Relaxed surfaces of InTi4CrAlMn (R3m)

Miller indices refer to the conventional cell with roughly a = 4.6 Å, c = 22.3 Å. A slab's termination, or an adsorbate's site, needn't be the most stable one. Unless it was free, the lattice is the bulk crystal's, which may come from another functional.

A (11-20) slab (5 Al, 5 Cr, 5 In, 5 Mn and 20 Ti atoms, net moment 4.6 μB), relaxed in r2SCAN:
40
Lattice="7.8804 0 0 2.6268 7.4455 0 0 0 23.7995" pbc="T T F"
In 2.643 7.415 7.145
Ti 7.838 2.801 7.342
Ti 5.287 6.483 7.285
Cr 5.261 1.003 7.444
Ti 2.606 1.932 7.431
Ti 7.896 5.531 7.43
Al 5.238 3.758 7.45
Mn 2.688 4.645 7.604
Ti 9.217 6.454 9.549
Cr 1.288 0.999 9.594
Ti 6.573 1.907 9.618
Ti 3.901 2.816 9.643
Al 9.144 3.677 9.649
Ti 4.005 5.592 9.624
In 6.545 7.425 9.638
Mn 6.607 4.609 9.661
Cr 5.234 1.01 11.9
Ti 2.588 1.866 11.9
Ti 7.84 2.824 11.9
Al 5.235 3.71 11.9
Mn 2.624 4.576 11.9
Ti 7.912 5.578 11.9
Ti 5.254 6.432 11.9
In 10.488 7.421 11.9
Mn 6.607 4.609 14.139
Cr 1.288 0.999 14.206
Ti 6.573 1.907 14.181
Ti 3.901 2.816 14.157
Al 9.144 3.677 14.151
Ti 4.005 5.592 14.175
In 6.545 7.425 14.162
Ti 9.217 6.454 14.25
Mn 2.688 4.645 16.196
Al 5.238 3.758 16.349
Cr 5.261 1.003 16.355
Ti 2.606 1.932 16.369
Ti 7.896 5.531 16.37
Ti 7.838 2.801 16.457
Ti 5.287 6.483 16.515
In 2.643 7.415 16.655

A (0001) slab (4 Al, 4 Cr, 4 In, 4 Mn and 16 Ti atoms, net moment 3.5 μB), relaxed in r2SCAN with the first 14 atoms held:
32
Lattice="4.5497 0 0 0 7.8804 0 0 0 29.5911" pbc="T T F"
Al 0 2.627 12.056
Al 2.275 6.567 12.056
Mn 0 0 12.941
Mn 2.275 3.94 12.941
Ti 2.275 1.313 13.908
Ti 0 5.254 13.908
Ti 0 2.627 14.796
Ti 2.275 6.567 14.796
In 0 0 15.786
In 2.275 3.94 15.786
Cr 2.275 1.313 16.801
Cr 0 5.254 16.801
Ti 0 2.627 17.68
Ti 2.275 6.567 17.68
Ti 0 7.862 7.679
In 2.275 1.534 8.328
In 0 5.13 8.347
Cr 2.275 6.65 9.254
Cr 0 2.558 9.448
Ti 2.275 3.938 10.218
Ti 0 7.864 10.259
Ti 0 5.218 11.136
Ti 2.275 1.342 11.179
Ti 4.549 7.849 18.637
Ti 2.275 3.974 18.67
Al 2.274 1.341 19.414
Al 0 5.23 19.644
Mn 2.275 6.663 20.307
Mn 0 2.546 20.477
Ti 2.284 4.026 21.277
Ti 4.548 7.774 21.273
Ti 2.275 1.335 22.076

A (01-18) slab (5 Al, 5 Cr, 5 In, 5 Mn and 20 Ti atoms, net moment 4.5 μB), relaxed in r2SCAN with the first 8 atoms held:
40
Lattice="4.5497 0 0 0 12.8778 0 0 0 23.9299" pbc="T T F"
Ti 2.275 0.021 11.941
Ti 0 1.606 11.906
Al 2.275 9.685 11.949
Mn 0 11.268 11.912
In 2.275 3.25 11.955
Cr 0 4.909 12.024
Ti 2.275 6.489 11.982
Ti 0 8.101 11.985
Ti 0 8.056 7.307
In 2.275 9.687 7.255
Ti 0 1.617 7.419
Al 2.275 3.186 7.444
Ti 2.275 0.039 7.491
Ti 2.275 6.408 7.469
Mn 0 4.687 7.561
Cr 0 11.343 7.596
Ti 2.275 4.832 9.617
Al 0 0.038 9.702
Mn 2.275 1.556 9.662
Ti 0 3.167 9.685
In 0 6.501 9.685
Cr 2.275 8.119 9.718
Ti 0 9.667 9.683
Ti 2.275 11.302 9.68
In 0 0.044 14.217
Ti 0 3.215 14.229
Ti 2.275 4.905 14.246
Al 0 6.503 14.202
Mn 2.275 8.031 14.201
Ti 0 9.615 14.239
Cr 2.275 1.648 14.274
Ti 2.275 11.228 14.265
Mn 0 4.8 16.268
Ti 2.275 6.402 16.404
Cr 0 11.261 16.414
Ti 2.275 0.05 16.471
Ti 0 1.709 16.547
Al 2.275 3.282 16.456
Ti 0 7.957 16.53
In 2.275 9.613 16.667

A (01-12) slab (3 Al, 3 Cr, 3 In, 3 Mn and 12 Ti atoms, net moment 2.5 μB), relaxed in r2SCAN with the first 8 atoms held:
24
Lattice="4.5497 0 0 0 7.8953 0 0 0 24.9362" pbc="T T F"
Ti 0 0.036 11.082
Ti 2.275 3.937 11.066
Mn 0 2.589 11.983
Cr 2.275 6.665 12.028
Al 2.275 1.317 12.927
In 0 5.271 12.929
Ti 2.275 3.9 13.838
Ti 0 0.044 13.87
Ti 2.275 1.865 7.503
Ti 0 4.794 7.514
Cr 0 0.172 8.423
Mn 2.275 3.884 8.66
In 2.275 6.585 8.826
Al 0 2.65 9.265
Ti 0 5.266 10.026
Ti 2.275 1.317 10.071
Ti 0 2.616 14.84
Ti 2.275 6.605 14.842
Mn 2.275 1.276 15.775
Cr 0 5.307 15.791
Al 0 7.859 16.521
In 2.275 3.958 16.779
Ti 0 2.439 17.44
Ti 2.275 6.77 17.43

A (10-11) slab (3 Al, 3 Cr, 3 In, 3 Mn and 12 Ti atoms, net moment 1.1 μB), relaxed in r2SCAN with the first 10 atoms held:
24
Lattice="4.5497 0 0 -2.2749 7.5605 0 0 0 25.8652" pbc="T T F"
Ti 2.275 6.165 10.755
Ti 2.275 3.468 11.23
In 2.275 0.682 11.722
Mn 0 5.441 12.216
Ti 0 2.776 12.686
Ti 2.275 7.496 13.187
Al 2.275 4.798 13.663
Cr 2.275 2.138 14.132
Ti 0 6.849 14.635
Ti 0 4.153 15.111
Ti 0 5.169 7.249
In 0 0.039 7.719
Mn 2.275 4.942 8.636
Ti 2.275 2.275 8.723
Ti 0 6.849 9.23
Al 0 4.097 9.795
Cr 0 1.42 10.205
In 0 1.34 15.592
Mn 2.275 6.149 15.968
Ti 2.275 3.602 16.607
Ti 2.275 0.698 17.206
Al 0 5.51 17.44
Cr 0 2.666 18.01
Ti 2.275 7.061 18.266

A (10-14) slab (4 Al, 4 Cr, 4 In, 4 Mn and 16 Ti atoms, net moment 3.3 μB), relaxed in r2SCAN with the first 16 atoms held:
32
Lattice="4.5497 0 0 0 9.1124 0 0 0 26.0263" pbc="T T F"
Cr 2.275 0.07 10.569
Ti 0 2.31 10.597
Mn 2.275 4.515 10.648
Ti 0 6.787 10.652
Ti 2.275 2.303 12.209
Al 0 4.549 12.232
Ti 2.275 6.819 12.237
In 0 9.111 12.228
Cr 0 2.342 13.789
Ti 2.275 4.581 13.816
Mn 0 6.786 13.868
Ti 2.275 9.059 13.872
In 2.275 2.27 15.447
Ti 0 4.575 15.428
Al 2.275 6.82 15.451
Ti 0 9.09 15.457
Ti 2.275 4.335 7.323
Cr 0 6.787 7.334
Ti 2.275 0.231 7.353
Mn 0 2.291 7.551
In 2.275 6.833 8.945
Ti 0 0.035 8.978
Ti 0 4.525 9.004
Al 2.275 2.304 9.109
Mn 2.275 9.047 17.013
Cr 2.275 4.621 17.082
Ti 0 6.813 17.068
Ti 0 2.268 17.17
Al 0 9.076 18.513
Ti 2.275 7.062 18.594
Ti 2.275 1.985 18.66
In 0 4.549 18.778

A (11-23) slab (5 Al, 5 Cr, 5 In, 5 Mn and 20 Ti atoms, net moment 6.5 μB), relaxed in r2SCAN with the first 16 atoms held:
40
Lattice="7.8804 0 0 -1.3134 7.7853 0 0 0 25.2885" pbc="T T F"
Al 1.313 2.887 10.611
Mn 6.567 3.733 10.87
Ti 3.94 4.657 11.152
Ti 1.313 5.506 11.412
In 6.567 6.454 11.701
Cr 3.94 7.424 11.998
Ti 2.627 0.48 12.255
Ti 0 1.374 12.528
Al 5.254 2.222 12.787
Mn 2.627 3.069 13.046
Ti 0 3.993 13.328
Ti 5.254 4.842 13.587
In 2.627 5.789 13.877
Cr 0 6.76 14.173
Ti 5.254 7.6 14.43
Ti 3.94 0.709 14.703
In 0.297 0.011 7.286
Cr 5.502 0.98 7.795
Ti 2.659 1.823 8.05
Ti 0.043 2.666 8.176
Al 5.242 3.576 8.517
Mn 2.677 4.347 8.893
Ti -0.037 5.346 9.029
Ti 5.257 6.246 9.121
In 2.546 7.084 9.383
Cr 1.301 0.337 9.884
Ti 6.599 1.155 10.108
Ti 3.929 1.999 10.355
Al 1.28 1.585 14.905
Mn 6.607 2.394 15.14
Ti 4.017 3.321 15.388
Ti 1.51 4.209 16.027
In 6.585 5.066 16.202
Cr 3.929 6.149 16.307
Ti 1.332 7.025 16.602
Ti 7.778 0.085 16.846
Al 5.15 1.104 17.127
Mn 2.501 1.823 17.201
Ti -0.22 2.619 17.497
Ti 4.056 3.883 17.852

A (10-17) slab (5 Al, 5 Cr, 5 In, 5 Mn and 20 Ti atoms, net moment 6.1 μB), relaxed in r2SCAN with the first 16 atoms held:
40
Lattice="4.5497 0 0 -2.2749 11.8305 0 0 0 27.3368" pbc="T T F"
Ti 2.275 0.44 11.346
Cr 0 5.323 11.578
Al 2.275 10.085 11.958
Ti 2.275 3.04 12.31
Ti 0 7.918 12.548
Mn 0 0.853 12.924
In 2.275 5.705 13.193
Ti 0 10.548 13.474
Ti 0 3.502 13.826
Cr 2.275 8.385 14.057
Al 2.275 1.317 14.438
Ti 0 6.102 14.789
Ti 2.275 10.98 15.027
Mn 2.275 3.915 15.404
In 0 8.767 15.673
Ti 0 1.779 15.954
Ti 0 8.019 7.265
In 0 11.009 8.072
Mn 2.275 6.615 8.162
Ti 0 4.794 8.367
Ti 2.275 9.124 8.847
Cr 2.275 2.016 9.071
Al 0 7.096 9.691
Ti 2.275 11.819 9.66
Ti 2.275 4.866 10.09
Mn 0 9.638 10.525
In 0 2.706 10.598
Ti 2.275 7.517 11.054
Ti 2.275 6.555 16.268
Cr 0 11.41 16.553
Al 0 4.429 16.876
Ti 2.275 9.269 17.296
Ti 2.275 2.171 17.491
Mn 0 6.979 17.753
In 0 0.051 18.309
Ti 2.275 4.816 18.443
Ti 0 9.443 18.794
Cr 0 2.893 18.985
Al 2.275 7.412 19.216
Ti 0 5.692 19.809

A (01-15) slab (4 Al, 4 Cr, 4 In, 4 Mn and 16 Ti atoms, net moment 3.4 μB), relaxed in r2SCAN with the first 12 atoms held:
32
Lattice="4.5497 0 0 2.2749 9.9278 0 0 0 26.1535" pbc="T T F"
In 2.275 6.822 11.022
Ti 4.55 5.211 11.352
Ti 2.275 3.676 11.75
Mn 4.55 2.083 12.096
Al 2.275 0.55 12.495
Ti 2.275 8.944 12.894
Ti 4.55 7.374 13.26
Cr 2.275 5.846 13.663
In 4.55 4.216 13.977
Ti 2.275 2.604 14.307
Ti 4.55 1.07 14.705
Mn 4.55 9.404 15.051
Ti 2.275 3.132 7.629
Cr 4.55 1.107 7.946
In 4.55 9.294 7.95
Ti 2.275 7.669 8.334
Ti 4.55 6.106 8.793
Mn 2.275 4.687 9.374
Al 4.55 3.228 9.511
Ti 2.275 1.623 9.814
Ti 2.275 9.893 10.284
Cr 4.55 8.404 10.691
Al 2.275 7.947 15.42
Ti 4.55 6.426 15.759
Ti 2.275 4.762 16.167
Cr 4.55 3.257 16.711
In 2.275 1.552 16.988
Ti 2.275 9.895 17.358
Ti 4.55 8.353 17.556
Mn 2.275 6.782 17.818
Al 4.55 5.48 18.278
Ti 2.275 3.919 18.584

A (02-21) slab (12 Al, 12 Cr, 12 In, 12 Mn and 48 Ti atoms, net moment 12.7 μB), relaxed in r2SCAN with the first 34 atoms held:
96
Lattice="9.0995 0 0 -2.2749 14.9489 0 0 0 26.4749" pbc="T T F"
Ti 2.275 2.47 11.275
Ti 6.825 2.47 11.275
Ti 2.275 5.197 11.516
Ti 6.825 5.197 11.516
Cr 2.275 8.079 11.77
Cr 6.825 8.079 11.77
Al 2.275 10.77 12.007
Al 6.825 10.77 12.007
Ti 2.275 13.498 12.248
Ti 6.825 13.498 12.248
Ti 0 1.423 12.501
Ti 4.55 1.423 12.501
Mn 0 4.119 12.739
Mn 4.55 4.119 12.739
In 0 6.953 12.989
In 4.55 6.953 12.989
Ti 0 9.771 13.237
Ti 4.55 9.771 13.237
Ti 0 12.499 13.478
Ti 4.55 12.499 13.478
Cr 2.275 0.432 13.732
Cr 6.825 0.432 13.732
Al 2.275 3.122 13.97
Al 6.825 3.122 13.97
Ti 2.275 5.851 14.21
Ti 6.825 5.851 14.21
Ti 2.275 8.724 14.464
Ti 6.825 8.724 14.464
Mn 2.275 11.421 14.701
Mn 6.825 11.421 14.701
In 2.275 14.254 14.951
In 6.825 14.254 14.951
Ti 0 2.124 15.2
Ti 4.55 2.124 15.2
Ti -0.003 2.489 7.571
Ti 4.547 5.094 7.821
Ti 0.006 5.319 7.808
Cr -0.001 8.618 8.01
Cr 4.551 8.624 7.988
Ti -0.207 14.137 8.213
Ti 4.759 14.135 8.209
Al 0.004 11.375 8.338
Al 4.547 11.377 8.338
Ti 2.445 1.912 8.64
Ti 6.653 1.91 8.639
In 2.281 7.206 8.821
In 6.818 7.191 8.807
Mn 2.225 4.44 9.023
Mn 6.877 4.435 9.019
Ti 2.274 10.104 9.245
Ti 6.826 10.073 9.211
Ti 2.276 12.9 9.456
Cr 0 0.735 9.599
Ti 6.825 12.841 9.583
Cr 4.55 0.682 9.762
Al 4.551 3.421 10.079
Al 0 3.457 10.131
Ti -0.001 6.222 10.239
Ti 4.55 6.179 10.201
Ti 4.551 9.115 10.541
Ti -0.002 9.139 10.554
Mn 0.019 11.814 10.919
Mn 4.532 11.806 10.92
In -0.023 14.61 11.004
In 4.573 14.608 11.002
Ti -0.007 4.871 15.476
Ti 4.557 4.869 15.474
Cr 0.017 7.721 15.706
Cr 4.532 7.711 15.702
Al 0.002 10.398 15.855
Al 4.547 10.376 15.855
Ti 0.004 13.15 16.236
Ti 4.546 13.111 16.235
Ti 6.825 1.057 16.412
Ti 2.273 1.09 16.5
Mn 2.275 3.843 16.633
Mn 6.825 3.804 16.768
In 6.824 6.694 16.988
In 2.273 6.622 17.079
Ti 2.269 9.48 17.153
Ti 6.829 9.518 17.167
Ti 2.272 12.21 17.415
Ti 6.828 12.225 17.421
Cr 4.621 0.087 17.655
Cr 9.026 0.093 17.659
Al 0.176 2.681 17.788
Al 4.372 2.675 17.789
Ti -0.1 5.319 18.066
Ti 4.648 5.313 18.062
Ti 4.54 8.313 18.248
Ti 0.008 8.321 18.26
Mn 4.547 11.048 18.431
Mn -0.006 11.074 18.439
Ti 6.824 1.91 18.818
In 4.549 13.873 18.929
In -0.002 13.97 18.855

A (11-26) slab (6 Al, 6 Cr, 6 In, 6 Mn and 24 Ti atoms, net moment 5.4 μB), relaxed in r2SCAN with the first 18 atoms held:
48
Lattice="7.8804 0 0 2.6268 8.7256 0 0 0 26.2964" pbc="T T F"
Ti 7.88 0.04 11.232
Ti 1.313 4.32 11.182
Al 5.254 0.797 11.695
In 6.567 5.165 11.698
Mn 2.627 1.552 12.156
Cr 3.94 6.031 12.227
Ti 7.88 2.376 12.66
Ti 9.194 6.781 12.686
Ti 5.254 3.134 13.123
Ti 6.567 7.579 13.173
In 2.627 3.979 13.639
Al 3.94 8.336 13.636
Mn 6.567 0.366 14.097
Cr 7.88 4.845 14.169
Ti 3.94 1.19 14.601
Ti 5.254 5.595 14.627
Ti 1.313 1.948 15.064
Ti 2.627 6.393 15.115
Ti 2.739 1.854 7.217
In 6.758 7.574 7.755
Al 5.294 3.111 8.046
Cr 4.179 8.389 8.484
Mn 2.815 3.819 8.687
Ti 7.864 4.48 8.794
Ti 6.632 0.602 8.862
Ti 5.259 5.573 9.144
Ti 3.934 1.198 9.368
In 2.545 6.39 9.593
Al 1.257 1.981 9.734
Mn 6.598 2.714 10.338
Cr 7.853 7.224 10.277
Ti 4.001 3.599 10.82
Ti 5.229 7.924 10.805
Al 7.847 7.196 15.538
In 6.536 2.776 15.565
Mn 5.263 7.919 16.022
Cr 3.945 3.636 16.057
Ti 2.671 8.719 16.447
Ti 1.424 4.36 16.622
Ti 6.605 5.195 17.03
Ti 5.32 0.748 17.183
Al 3.944 5.95 17.487
In 2.636 1.626 17.664
Mn 9.153 6.83 17.85
Cr 7.729 2.288 18.009
Ti 5.012 3.334 18.343
Ti 6.307 7.531 18.344
Ti 3.58 8.34 18.846
